Relaxed structures from a DFT study of Sb on Ga's site in free-standing monolayer GaS

They can include metastable forms and reference structures, such as a clean host or a free molecule. Learned potentials proposed many of the starting structures, and made any amorphous part.

A slab (Ga71S72Sb, charge +2), relaxed in HSE06:
144
Lattice="21.5908 0 0 -10.7954 18.6982 0 0 0 21" pbc="T T F"
S 3.625 2.092 8.189
S 7.209 2.08 8.223
S 10.796 2.078 8.227
S 14.382 2.08 8.223
S 17.967 2.091 8.191
S 0 2.177 8.168
S -1.807 5.207 8.217
S 1.808 5.206 8.218
S 5.407 5.202 8.222
S 9 5.195 8.226
S 12.592 5.195 8.226
S 16.185 5.202 8.222
S -3.601 8.315 8.225
S 0 8.313 8.223
S 3.601 8.314 8.224
S 7.198 8.31 8.226
S 10.796 8.307 8.226
S 14.393 8.31 8.226
S -5.395 11.423 8.226
S -1.799 11.427 8.227
S 1.8 11.427 8.227
S 5.396 11.423 8.226
S 8.993 11.415 8.224
S 12.598 11.415 8.224
S -7.19 14.53 8.221
S -3.597 14.542 8.226
S 0 14.543 8.228
S 3.598 14.542 8.226
S 7.191 14.53 8.222
S 10.796 14.514 8.192
S -8.91 17.609 8.174
S 8.913 17.61 8.177
S -5.383 17.66 8.221
S -1.794 17.659 8.227
S 1.795 17.659 8.227
S 5.384 17.66 8.221
Ga 0.002 0.003 8.638
Ga 3.667 0.044 9.264
Ga 7.224 0.009 9.293
Ga 10.796 0.005 9.297
Ga 14.367 0.008 9.293
Ga 17.924 0.044 9.266
Ga 5.438 3.14 9.286
Ga 9.01 3.126 9.296
Ga 12.582 3.126 9.296
Ga 16.153 3.14 9.286
Ga 1.872 3.152 9.261
Ga 19.72 3.154 9.261
Ga 0 6.25 9.284
Ga 7.212 6.239 9.295
Ga 10.796 6.233 9.297
Ga 14.379 6.239 9.295
Ga 3.62 6.252 9.29
Ga 17.972 6.252 9.29
Ga 5.403 9.346 9.296
Ga 8.998 9.333 9.296
Ga 12.593 9.333 9.296
Ga 16.189 9.346 9.296
Ga -1.801 9.354 9.294
Ga 1.802 9.354 9.293
Ga 7.191 12.437 9.293
Ga 10.796 12.419 9.287
Ga 14.4 12.438 9.293
Ga -3.595 12.461 9.295
Ga 0 12.465 9.296
Ga 3.596 12.461 9.295
Ga 9.001 15.5 9.267
Ga 12.591 15.5 9.266
Ga -5.383 15.573 9.288
Ga -1.794 15.581 9.296
Ga 1.794 15.581 9.296
Ga 5.384 15.573 9.289
Sb -0.001 -0.001 11.613
Ga 3.687 0.047 11.725
Ga 17.904 0.047 11.727
Ga 1.885 3.169 11.722
Ga 19.707 3.169 11.722
Ga 0 6.249 11.743
Ga 8.993 15.481 11.728
Ga 12.598 15.481 11.727
Ga -5.383 15.573 11.747
Ga 5.383 15.574 11.748
Ga 7.224 0.011 11.757
Ga 10.796 0.006 11.762
Ga 14.368 0.011 11.757
Ga 5.437 3.139 11.754
Ga 9.009 3.126 11.761
Ga 12.582 3.126 11.761
Ga 16.154 3.139 11.754
Ga 7.212 6.239 11.76
Ga 10.796 6.232 11.762
Ga 14.38 6.239 11.76
Ga 3.622 6.25 11.754
Ga 17.97 6.25 11.755
Ga 5.403 9.346 11.76
Ga 8.999 9.333 11.76
Ga 12.593 9.333 11.76
Ga 16.188 9.346 11.761
Ga -1.801 9.353 11.757
Ga 1.802 9.353 11.757
Ga 7.194 12.436 11.757
Ga 10.796 12.419 11.755
Ga 14.398 12.437 11.757
Ga -3.596 12.462 11.758
Ga 0 12.465 11.759
Ga 3.596 12.461 11.758
Ga -1.795 15.582 11.759
Ga 1.795 15.581 11.759
S 0 2.099 12.804
S 3.609 2.085 12.824
S 7.202 2.081 12.828
S 10.795 2.078 12.832
S 14.389 2.081 12.828
S 17.982 2.085 12.824
S -1.798 5.19 12.815
S 1.799 5.19 12.814
S 5.403 5.197 12.827
S 8.998 5.195 12.832
S 12.593 5.195 12.832
S 16.188 5.197 12.827
S -3.598 8.31 12.828
S 0 8.304 12.822
S 3.599 8.31 12.828
S 7.198 8.309 12.831
S 10.796 8.308 12.832
S 14.393 8.31 12.831
S -5.397 11.426 12.829
S -1.8 11.426 12.826
S 1.8 11.426 12.826
S 5.398 11.426 12.829
S 8.996 11.42 12.828
S 12.595 11.42 12.828
S -7.2 14.546 12.819
S -3.603 14.546 12.825
S 0 14.543 12.827
S 3.604 14.545 12.825
S 7.2 14.545 12.819
S 10.796 14.529 12.827
S -8.979 17.65 12.808
S 8.979 17.649 12.809
S -5.402 17.661 12.818
S -1.799 17.66 12.83
S 1.799 17.659 12.83
S 5.402 17.661 12.819

A slab (Ga71S72Sb), relaxed in HSE06:
144
Lattice="21.5908 0 0 -10.7954 18.6982 0 0 0 21" pbc="T T F"
S 8.828 17.562 8.07
S -0.001 2.126 8.228
S 10.787 2.077 8.233
S 14.38 2.075 8.217
S 17.971 2.067 8.211
S -1.799 5.206 8.238
S 1.802 5.199 8.234
S 8.99 5.19 8.241
S 12.589 5.194 8.226
S 16.19 5.196 8.223
S -3.602 8.312 8.227
S -0.003 8.305 8.248
S 3.594 8.302 8.247
S 7.192 8.304 8.233
S 10.793 8.306 8.226
S 14.392 8.309 8.225
S -5.398 11.423 8.227
S -1.804 11.424 8.231
S 1.789 11.419 8.233
S 5.382 11.412 8.221
S 8.987 11.415 8.217
S 12.594 11.423 8.224
S -7.187 14.537 8.239
S -3.605 14.543 8.248
S -0.011 14.538 8.233
S 3.581 14.533 8.224
S 7.168 14.514 8.217
S 10.776 14.53 8.211
S -8.954 17.635 8.229
S 5.358 17.649 8.217
S -5.392 17.659 8.234
S -1.809 17.659 8.247
S 1.779 17.653 8.221
S 3.599 2.078 8.322
S 7.193 2.074 8.263
S 5.392 5.192 8.263
Ga 10.634 18.605 8.879
Ga 10.792 -0.001 9.301
Ga 5.42 3.129 9.348
Ga 9 3.116 9.312
Ga 12.59 3.116 9.292
Ga 16.175 3.115 9.285
Ga 19.744 3.125 9.281
Ga 0.012 6.228 9.314
Ga 3.589 6.233 9.323
Ga 7.199 6.236 9.312
Ga 10.794 6.232 9.297
Ga 14.389 6.232 9.291
Ga 17.982 6.239 9.296
Ga -1.806 9.349 9.3
Ga 1.796 9.349 9.307
Ga 5.396 9.347 9.301
Ga 8.994 9.345 9.293
Ga 12.592 9.345 9.291
Ga 16.189 9.347 9.294
Ga 7.181 12.444 9.29
Ga -3.602 12.459 9.3
Ga -0.006 12.462 9.299
Ga 3.591 12.459 9.295
Ga 10.785 12.45 9.285
Ga 14.394 12.454 9.296
Ga 8.96 15.534 9.311
Ga 12.578 15.536 9.281
Ga -5.396 15.594 9.314
Ga -1.801 15.579 9.307
Ga 1.79 15.578 9.295
Ga 5.378 15.57 9.295
Ga -3.603 18.69 9.323
Ga 3.572 18.695 9.29
Ga 7.137 18.691 9.311
Ga 3.633 0.005 9.376
Ga 1.82 3.144 9.376
Sb 0.798 0.461 11.245
Ga 16.187 3.105 11.747
Ga 19.728 3.139 11.738
Ga 7.193 12.474 11.749
Ga 10.783 12.466 11.747
Ga 12.583 15.516 11.738
Ga 3.604 18.691 11.749
Ga 10.815 -0.001 11.761
Ga 5.433 3.137 11.806
Ga 9.012 3.119 11.773
Ga 12.6 3.116 11.754
Ga 1.853 3.252 11.838
Ga 0.009 6.248 11.781
Ga 7.208 6.245 11.773
Ga 10.8 6.235 11.759
Ga 14.393 6.231 11.752
Ga 17.981 6.242 11.757
Ga 3.609 6.268 11.791
Ga 12.593 9.349 11.753
Ga 16.189 9.347 11.756
Ga -1.807 9.355 11.76
Ga 1.8 9.36 11.768
Ga 5.407 9.367 11.761
Ga 8.998 9.354 11.754
Ga -3.598 12.456 11.761
Ga -0.001 12.465 11.761
Ga 3.599 12.468 11.757
Ga 14.396 12.451 11.758
Ga -5.38 15.582 11.782
Ga -1.79 15.577 11.768
Ga 1.801 15.581 11.757
Ga 5.398 15.582 11.758
Ga 8.981 15.674 11.78
Ga 7.269 18.639 11.78
Ga -7.052 18.677 11.839
Ga -3.563 18.69 11.791
S 10.81 2.077 12.83
S 14.393 2.074 12.815
S 17.979 2.065 12.803
S -0.024 2.156 12.829
S -1.807 5.202 12.821
S 9.006 5.199 12.834
S 12.598 5.194 12.821
S 16.19 5.188 12.814
S -3.605 8.313 12.827
S -0.009 8.328 12.831
S 3.61 8.344 12.838
S 7.203 8.323 12.83
S 10.797 8.313 12.821
S 14.391 8.309 12.819
S -5.399 11.42 12.827
S -1.8 11.426 12.83
S 1.798 11.434 12.829
S 5.399 11.436 12.824
S 8.992 11.428 12.815
S 12.588 11.427 12.814
S -7.194 14.532 12.822
S -3.588 14.527 12.832
S 0.005 14.538 12.829
S 3.595 14.541 12.82
S 7.194 14.536 12.802
S 10.777 14.538 12.803
S -8.94 17.599 12.829
S -1.764 17.653 12.839
S 1.808 17.656 12.824
S 5.39 17.66 12.802
S 9.03 17.679 12.791
S 3.628 2.095 12.86
S 7.225 2.076 12.855
S 5.41 5.22 12.854
S 1.816 5.301 12.929
S -5.296 17.621 12.93

A slab (Ga71S72Sb, charge -1, net moment 1 μB), relaxed in r2SCAN+rVV10:
144
Lattice="21.4627 0 0 -10.7314 18.5873 0 0 0 21" pbc="T T F"
S -0.016 2.239 7.708
S 8.815 17.503 7.776
S 14.274 2.072 7.947
S 17.855 2.072 7.934
S -1.813 5.223 7.935
S 16.072 5.189 7.947
S 7.127 2.058 8.032
S 10.701 2.067 7.995
S 5.355 5.143 8.028
S 1.799 5.17 7.992
S 8.925 5.166 8.012
S 12.495 5.179 7.982
S -3.593 8.294 7.974
S 0.001 8.28 7.979
S 3.583 8.261 8.01
S 7.154 8.266 8.025
S 10.721 8.279 8.018
S 14.29 8.289 8.001
S -5.379 11.39 8.021
S -1.798 11.374 8.01
S 1.79 11.362 8.002
S 5.375 11.365 8.016
S 8.958 11.385 8.041
S 12.509 11.391 8.045
S -0.014 14.458 8.01
S 3.57 14.451 7.989
S 7.169 14.463 8.032
S -1.817 17.549 8.016
S 1.758 17.55 7.974
S 5.317 17.549 7.96
S 3.561 1.992 8.14
S -3.602 14.47 8.057
S -8.975 17.568 8.1
S -7.194 14.508 8.182
S 10.779 14.511 8.167
S -5.419 17.557 8.152
Ga 21.252 0.17 8.719
Ga -1.785 3.124 8.945
Ga 14.279 0.008 9.035
Ga 12.5 3.104 9.046
Ga 16.07 3.112 9.006
Ga -0.005 6.204 9.036
Ga 14.292 6.211 9.048
Ga 17.863 6.22 9.029
Ga 7.141 18.571 8.999
Ga 1.726 3.073 9.053
Ga 5.35 3.084 9.136
Ga 8.918 3.095 9.087
Ga 3.57 6.191 9.089
Ga 7.139 6.193 9.094
Ga 10.715 6.206 9.076
Ga -5.374 9.316 9.071
Ga -1.793 9.299 9.06
Ga 1.789 9.295 9.071
Ga 5.363 9.301 9.091
Ga 8.939 9.313 9.1
Ga 12.509 9.32 9.095
Ga -7.162 12.401 9.143
Ga -3.585 12.4 9.107
Ga 0 12.393 9.079
Ga 3.579 12.395 9.078
Ga 7.159 12.405 9.105
Ga -1.799 15.491 9.104
Ga 1.785 15.491 9.064
Ga 5.357 15.495 9.063
Ga 8.942 15.568 9.113
Ga -3.59 18.585 9.13
Ga -0.019 18.583 9.066
Ga 10.734 12.416 9.158
Ga -5.364 15.495 9.212
Ga -8.958 15.586 9.346
Ga -7.237 18.547 9.328
Sb -10.369 18.498 11.21
Ga 16.076 3.104 11.438
Ga 19.673 3.077 11.389
Ga 7.191 18.563 11.447
Ga 14.306 0.006 11.468
Ga 1.74 3.044 11.497
Ga 8.929 3.096 11.524
Ga 12.512 3.102 11.483
Ga -0.004 6.182 11.472
Ga 3.566 6.177 11.525
Ga 7.14 6.192 11.531
Ga 10.721 6.202 11.512
Ga 14.301 6.199 11.485
Ga 17.88 6.186 11.463
Ga -5.35 9.275 11.507
Ga -1.781 9.276 11.497
Ga 1.791 9.283 11.508
Ga 5.361 9.295 11.527
Ga 8.94 9.31 11.538
Ga 12.514 9.307 11.533
Ga -3.558 12.373 11.546
Ga 0.015 12.381 11.515
Ga 3.585 12.392 11.515
Ga 7.161 12.407 11.54
Ga -1.764 15.481 11.543
Ga 1.804 15.49 11.502
Ga 5.369 15.5 11.499
Ga 0.021 18.582 11.502
Ga 5.351 3.073 11.568
Ga -7.116 12.345 11.569
Ga 10.743 12.423 11.59
Ga -5.318 15.47 11.647
Ga 8.953 15.589 11.565
Ga -3.524 18.573 11.557
Ga -8.847 15.59 11.834
Ga -7.2 18.453 11.806
S -0.081 2.044 12.548
S 14.307 2.074 12.54
S 17.872 2.076 12.463
S -1.8 5.136 12.508
S 16.091 5.156 12.538
S 5.357 17.579 12.53
S 3.54 2.078 12.622
S 7.168 2.066 12.628
S 10.739 2.067 12.571
S 1.762 5.146 12.562
S 5.357 5.164 12.614
S 8.941 5.167 12.594
S 12.518 5.163 12.565
S -3.564 8.229 12.566
S 0.001 8.239 12.567
S 3.571 8.252 12.591
S 7.149 8.262 12.6
S 10.727 8.258 12.599
S 14.312 8.25 12.576
S -5.321 11.298 12.622
S -1.76 11.328 12.59
S 1.8 11.347 12.586
S 12.527 11.345 12.642
S 5.364 11.36 12.599
S 8.936 11.363 12.629
S 0.036 14.444 12.59
S 3.585 14.46 12.58
S 7.148 14.477 12.582
S -1.719 17.547 12.614
S 1.811 17.558 12.569
S -7.054 14.331 12.696
S -3.502 14.413 12.654
S 10.706 14.483 12.653
S -5.204 17.536 12.699
S 8.872 17.606 12.651
S -8.456 17.279 13.292

A slab (Ga71S72Sb, charge -2), relaxed in r2SCAN+rVV10:
144
Lattice="21.4627 0 0 -10.7314 18.5873 0 0 0 21" pbc="T T F"
S -0.02 2.291 7.657
S 8.855 17.535 7.889
S 17.859 2.042 8.029
S 7.136 2.059 8.034
S 10.713 2.068 8.017
S 14.286 2.072 7.989
S -1.815 5.224 7.97
S 1.805 5.192 7.989
S 5.36 5.155 8.035
S 8.932 5.172 8.03
S 12.501 5.18 8.015
S 16.077 5.18 7.992
S -3.592 8.29 8.008
S 0.003 8.285 8.003
S 3.591 8.274 8.031
S 14.291 8.291 8.037
S -5.377 11.385 8.048
S -1.792 11.371 8.035
S 1.801 11.369 8.034
S 0.002 14.457 8.038
S 3.592 14.462 8.044
S -1.792 17.546 8.027
S 1.781 17.548 8.006
S 3.561 1.999 8.128
S 7.16 8.279 8.051
S 10.724 8.288 8.051
S 5.386 11.383 8.053
S 8.963 11.401 8.087
S 12.502 11.403 8.088
S -3.59 14.459 8.072
S 7.202 14.5 8.149
S -8.927 17.533 8.068
S -5.365 17.533 8.087
S 5.362 17.561 8.078
S -7.192 14.501 8.214
S 10.757 14.535 8.264
Ga -0.101 0.233 8.718
Ga -1.763 3.114 8.977
Ga 1.713 3.066 9.049
Ga 14.289 0.01 9.091
Ga 5.345 3.082 9.131
Ga 8.919 3.094 9.098
Ga 12.508 3.102 9.079
Ga 16.078 3.104 9.067
Ga 0.007 6.202 9.056
Ga 3.568 6.195 9.101
Ga 7.139 6.198 9.108
Ga 10.718 6.21 9.103
Ga 14.297 6.21 9.084
Ga 17.868 6.216 9.068
Ga -5.37 9.317 9.104
Ga -1.789 9.298 9.088
Ga 1.793 9.298 9.096
Ga 5.367 9.314 9.117
Ga 8.942 9.328 9.135
Ga 12.509 9.33 9.132
Ga -3.581 12.399 9.131
Ga 0.005 12.393 9.107
Ga 3.588 12.404 9.121
Ga -1.792 15.49 9.12
Ga 1.797 15.493 9.105
Ga -3.587 18.574 9.125
Ga -0.005 18.58 9.087
Ga -7.156 12.404 9.177
Ga 7.168 12.42 9.167
Ga 10.732 12.433 9.221
Ga -5.354 15.508 9.218
Ga 5.369 15.501 9.163
Ga 7.2 18.561 9.168
Ga 8.965 15.635 9.28
Ga -7.187 18.528 9.295
Ga -8.948 15.605 9.395
Sb -10.233 18.565 11.162
Ga 19.681 3.049 11.424
Ga 14.279 0.001 11.518
Ga 1.714 2.998 11.481
Ga 8.922 3.093 11.535
Ga 12.511 3.1 11.516
Ga 16.078 3.09 11.498
Ga 0.01 6.171 11.494
Ga 3.554 6.166 11.538
Ga 7.136 6.192 11.545
Ga 10.72 6.204 11.538
Ga 14.304 6.198 11.521
Ga 17.887 6.175 11.502
Ga -5.346 9.275 11.54
Ga -1.78 9.274 11.525
Ga 1.788 9.277 11.533
Ga 0.009 12.379 11.543
Ga 1.797 15.488 11.544
Ga 0.006 18.578 11.521
Ga 5.343 3.069 11.562
Ga 5.354 9.292 11.553
Ga 8.939 9.319 11.573
Ga 12.514 9.316 11.569
Ga -7.114 12.352 11.601
Ga -3.562 12.378 11.569
Ga 3.58 12.39 11.56
Ga 7.148 12.402 11.596
Ga -1.773 15.483 11.559
Ga 5.365 15.495 11.597
Ga 7.241 18.504 11.64
Ga -3.558 18.558 11.558
Ga 10.736 12.444 11.652
Ga -5.329 15.507 11.659
Ga 8.947 15.694 11.746
Ga -7.317 18.489 11.751
Ga -8.863 15.616 11.885
S 17.874 2.091 12.529
S -1.788 5.127 12.53
S -0.08 2.005 12.561
S 3.536 2.089 12.609
S 7.159 2.062 12.621
S 10.728 2.067 12.589
S 14.29 2.076 12.59
S 1.766 5.141 12.579
S 5.357 5.16 12.618
S 8.937 5.164 12.608
S 12.514 5.166 12.594
S 16.089 5.16 12.58
S -3.56 8.226 12.597
S 0 8.235 12.589
S 3.567 8.242 12.61
S 7.147 8.258 12.622
S 10.727 8.257 12.629
S 14.313 8.253 12.607
S -1.765 11.327 12.615
S 1.789 11.338 12.615
S 5.347 11.338 12.643
S 0.02 14.44 12.616
S 3.556 14.445 12.64
S -1.738 17.551 12.621
S 1.775 17.556 12.61
S 5.287 17.581 12.603
S -5.317 11.297 12.653
S 12.532 11.347 12.682
S 8.934 11.356 12.68
S -7.044 14.338 12.709
S -3.513 14.42 12.662
S 7.123 14.431 12.657
S 10.718 14.487 12.727
S -5.229 17.553 12.703
S 8.653 17.494 13.043
S -8.414 17.272 13.343

A slab (Ga71S72Sb, charge +2), relaxed in HSE06:
144
Lattice="21.5908 0 0 -10.7954 18.6982 0 0 0 21" pbc="T T F"
S 3.624 2.092 8.191
S 7.21 2.082 8.221
S 10.796 2.079 8.228
S 14.383 2.08 8.225
S 17.967 2.092 8.194
S 0.001 2.178 8.175
S -1.806 5.207 8.223
S 1.807 5.208 8.22
S 5.406 5.203 8.224
S 9 5.196 8.227
S 12.592 5.196 8.228
S 16.185 5.202 8.225
S -3.6 8.314 8.228
S 0 8.312 8.227
S 3.601 8.315 8.228
S 7.198 8.31 8.228
S 10.795 8.306 8.227
S 14.394 8.309 8.228
S -5.395 11.422 8.226
S -1.798 11.426 8.229
S 1.799 11.427 8.23
S 5.395 11.423 8.228
S 8.993 11.415 8.224
S 12.598 11.413 8.221
S -7.189 14.529 8.219
S -3.596 14.542 8.223
S 0.001 14.543 8.23
S 3.597 14.542 8.227
S 7.189 14.529 8.221
S 10.796 14.514 8.192
S -8.911 17.611 8.166
S 8.91 17.609 8.174
S -5.382 17.66 8.22
S -1.794 17.659 8.226
S 1.795 17.659 8.228
S 5.383 17.66 8.223
Ga -0.001 0.001 8.635
Ga 3.666 0.042 9.262
Ga 7.225 0.011 9.291
Ga 10.796 0.005 9.298
Ga 14.367 0.009 9.295
Ga 17.925 0.044 9.267
Ga 5.44 3.139 9.285
Ga 9.01 3.126 9.296
Ga 12.582 3.126 9.298
Ga 16.153 3.14 9.289
Ga 1.873 3.156 9.265
Ga 19.719 3.153 9.267
Ga 7.212 6.239 9.297
Ga 10.796 6.233 9.298
Ga 14.38 6.239 9.298
Ga 0.001 6.25 9.289
Ga 3.62 6.252 9.293
Ga 17.972 6.252 9.294
Ga 5.403 9.346 9.299
Ga 8.998 9.333 9.297
Ga 12.593 9.332 9.296
Ga 16.189 9.346 9.298
Ga -1.801 9.354 9.297
Ga 1.802 9.354 9.297
Ga 7.191 12.438 9.293
Ga 10.797 12.418 9.285
Ga 14.399 12.436 9.291
Ga -3.595 12.461 9.295
Ga 0 12.466 9.298
Ga 3.595 12.461 9.297
Ga 8.999 15.499 9.265
Ga 12.592 15.502 9.262
Ga -5.381 15.573 9.286
Ga -1.794 15.581 9.295
Ga 1.794 15.581 9.297
Ga 5.383 15.573 9.289
Sb -0.001 0.001 11.612
Ga 3.684 0.045 11.723
Ga 17.904 0.048 11.728
Ga 1.886 3.171 11.726
Ga 19.705 3.169 11.728
Ga 0.001 6.249 11.748
Ga 8.993 15.48 11.726
Ga 12.598 15.485 11.723
Ga -5.382 15.573 11.744
Ga 5.384 15.573 11.748
Ga 7.224 0.012 11.755
Ga 10.796 0.006 11.762
Ga 14.368 0.011 11.759
Ga 5.439 3.139 11.753
Ga 9.009 3.126 11.761
Ga 12.582 3.126 11.762
Ga 16.153 3.14 11.756
Ga 7.212 6.239 11.761
Ga 10.796 6.233 11.763
Ga 14.38 6.239 11.763
Ga 3.621 6.25 11.758
Ga 17.97 6.25 11.759
Ga 5.403 9.346 11.763
Ga 8.998 9.334 11.761
Ga 12.593 9.333 11.761
Ga 16.188 9.346 11.762
Ga -1.801 9.353 11.76
Ga 1.802 9.353 11.76
Ga 7.193 12.437 11.758
Ga 10.797 12.419 11.753
Ga 14.397 12.436 11.755
Ga -3.596 12.462 11.758
Ga 0 12.466 11.761
Ga 3.596 12.462 11.76
Ga -1.795 15.582 11.758
Ga 1.795 15.582 11.76
S 0.001 2.098 12.807
S 3.611 2.084 12.822
S 7.203 2.081 12.829
S 10.795 2.078 12.833
S 14.388 2.08 12.83
S 17.98 2.085 12.828
S -1.798 5.19 12.82
S 1.799 5.19 12.82
S 5.403 5.196 12.828
S 8.998 5.195 12.833
S 12.593 5.195 12.834
S 16.188 5.197 12.83
S -3.599 8.311 12.831
S 0 8.304 12.826
S 3.599 8.31 12.831
S 7.198 8.31 12.833
S 10.796 8.308 12.833
S 14.393 8.31 12.833
S -5.398 11.428 12.829
S -1.8 11.427 12.828
S 1.8 11.426 12.829
S 5.398 11.427 12.831
S 8.997 11.421 12.828
S 12.595 11.42 12.829
S -7.2 14.546 12.814
S -3.604 14.546 12.824
S 0 14.544 12.828
S 3.604 14.546 12.826
S 7.2 14.546 12.82
S 10.797 14.529 12.822
S -8.98 17.65 12.808
S 8.979 17.649 12.807
S -5.402 17.661 12.813
S -1.8 17.66 12.829
S 1.799 17.66 12.831
S 5.402 17.661 12.82

A slab (Ga71S72Sb, charge +1, net moment 1 μB), relaxed in HSE06:
144
Lattice="21.5908 0 0 -10.7954 18.6982 0 0 0 21" pbc="T T F"
S 17.964 2.094 8.02
S -0.004 2.193 7.965
S -1.814 5.235 8.048
S 8.895 17.606 7.965
S 5.355 17.652 8.048
S 3.609 2.047 8.145
S 7.191 2.075 8.112
S 10.779 2.079 8.093
S 14.369 2.083 8.063
S 1.81 5.206 8.086
S 5.399 5.186 8.11
S 8.99 5.195 8.102
S 12.581 5.202 8.084
S 16.176 5.213 8.063
S -3.608 8.332 8.079
S 0.001 8.322 8.083
S 3.603 8.311 8.098
S 7.198 8.31 8.107
S 10.792 8.315 8.102
S 14.385 8.324 8.093
S -5.405 11.444 8.106
S -1.805 11.436 8.1
S 1.798 11.427 8.095
S 5.399 11.422 8.098
S 9.003 11.429 8.11
S 12.594 11.433 8.112
S -0.01 14.544 8.1
S 3.589 14.536 8.083
S 7.192 14.528 8.086
S 10.827 14.549 8.145
S -3.613 14.552 8.123
S -1.817 17.657 8.106
S 1.776 17.657 8.079
S -7.219 14.569 8.183
S -9.004 17.664 8.151
S -5.431 17.665 8.183
Ga 21.468 0.071 8.763
Ga 14.361 0.007 9.131
Ga 17.936 0.018 9.068
Ga 1.821 3.139 9.131
Ga 12.577 3.126 9.147
Ga 16.159 3.136 9.113
Ga 19.748 3.157 9.068
Ga -0.005 6.249 9.134
Ga 14.377 6.244 9.147
Ga 17.97 6.257 9.131
Ga 5.382 15.578 9.134
Ga 8.988 15.552 9.131
Ga 7.204 0.008 9.193
Ga 10.783 0.002 9.159
Ga 5.416 3.122 9.191
Ga 8.993 3.121 9.172
Ga 3.611 6.243 9.167
Ga 7.2 6.234 9.174
Ga 10.789 6.237 9.165
Ga 5.4 9.348 9.17
Ga 8.997 9.346 9.174
Ga 12.589 9.35 9.172
Ga -5.406 9.359 9.159
Ga -1.804 9.356 9.153
Ga 1.801 9.353 9.159
Ga 7.194 12.449 9.167
Ga 10.8 12.447 9.191
Ga -3.601 12.468 9.178
Ga -0.001 12.466 9.164
Ga 3.596 12.462 9.16
Ga 14.39 12.456 9.193
Ga -5.389 15.577 9.228
Ga -1.803 15.583 9.178
Ga 1.791 15.582 9.153
Ga 3.587 0.005 9.275
Ga 12.584 15.589 9.275
Ga 17.924 0.039 11.525
Ga 19.723 3.157 11.525
Sb -10.703 18.646 11.519
Ga 10.807 0.002 11.622
Ga 14.377 0.01 11.594
Ga 1.858 3.144 11.594
Ga 9.001 3.122 11.635
Ga 12.585 3.125 11.61
Ga 16.16 3.136 11.577
Ga -0.004 6.238 11.594
Ga 3.613 6.24 11.63
Ga 7.202 6.234 11.637
Ga 10.793 6.234 11.627
Ga 14.382 6.238 11.61
Ga 17.976 6.243 11.594
Ga -5.393 9.338 11.622
Ga -1.796 9.343 11.616
Ga 1.804 9.347 11.622
Ga 5.401 9.347 11.633
Ga 8.997 9.344 11.637
Ga 12.592 9.342 11.635
Ga 7.199 12.45 11.63
Ga -3.584 12.452 11.641
Ga 0.009 12.46 11.626
Ga 3.602 12.463 11.622
Ga 9.002 15.517 11.593
Ga -1.78 15.577 11.641
Ga 1.806 15.582 11.616
Ga 5.391 15.583 11.594
Ga 7.246 0.004 11.651
Ga 5.42 3.117 11.654
Ga 10.806 12.446 11.654
Ga 14.415 12.421 11.651
Ga -5.356 15.558 11.685
Ga -8.927 15.566 11.757
Ga -7.149 18.646 11.758
S -0.038 2.111 12.633
S 17.982 2.084 12.623
S -1.807 5.183 12.647
S 5.404 17.672 12.647
S 8.95 17.676 12.633
S 3.594 2.084 12.718
S 7.211 2.081 12.72
S 10.803 2.079 12.689
S 14.394 2.082 12.663
S 1.789 5.187 12.675
S 5.398 5.196 12.708
S 8.999 5.196 12.701
S 12.595 5.194 12.685
S 16.19 5.192 12.663
S -3.592 8.296 12.682
S 0.002 8.296 12.679
S 3.598 8.308 12.697
S 7.197 8.311 12.703
S 10.795 8.307 12.701
S 14.397 8.303 12.689
S -5.375 11.397 12.711
S -1.783 11.41 12.694
S 1.808 11.422 12.69
S 5.399 11.429 12.697
S 8.994 11.425 12.708
S 12.599 11.413 12.72
S -7.142 14.477 12.746
S -3.558 14.52 12.729
S 0.022 14.537 12.694
S 3.612 14.549 12.679
S 10.787 14.544 12.717
S 7.198 14.556 12.675
S -5.313 17.646 12.746
S -1.762 17.655 12.711
S 1.815 17.661 12.682
S -8.738 17.51 13.035
